Relaxed crystal structures

Be4Ga5Al3O16 (P-1), relaxed in r2SCAN:
{"group": "P-1", "cell": {"a": 9.661, "b": 5.603, "c": 4.492, "alpha": 89.8, "beta": 89.87, "gamma": 89.74}, "sites": [["Ga", "1a", 0, 0, 0], ["Al", "1c", 0, 0.5, 0], ["Al", "1f", 0.5, 0, 0.5], ["Al", "1h", 0.5, 0.5, 0.5], ["Ga", "2i", 0.2766, 0.2517, 0.9912], ["Ga", "2i", 0.7735, 0.2508, 0.5093], ["Be", "2i", 0.0924, 0.2553, 0.4311], ["Be", "2i", 0.5893, 0.2493, 0.0694], ["O", "2i", 0.0893, 0.2585, 0.7795], ["O", "2i", 0.5844, 0.2495, 0.7189], ["O", "2i", 0.436, 0.251, 0.2507], ["O", "2i", 0.9365, 0.2572, 0.2592], ["O", "2i", 0.1636, 0.0239, 0.2633], ["O", "2i", 0.1598, 0.4842, 0.2527], ["O", "2i", 0.6578, 0.4793, 0.2445], ["O", "2i", 0.6581, 0.0187, 0.2428]]}

CaGa2O(BO3)2 (R-3c), relaxed in r2SCAN:
{"group": "R-3c", "cell": {"a": 4.874, "c": 47.959}, "sites": [["Ca", "6b", 0, 0, 0], ["Ga", "12c", 0, 0, 0.2137], ["B", "12c", 0, 0, 0.3651], ["O", "6a", 0, 0, 0.25], ["O", "36f", 0.3556, 0.3968, 0.0307]]}
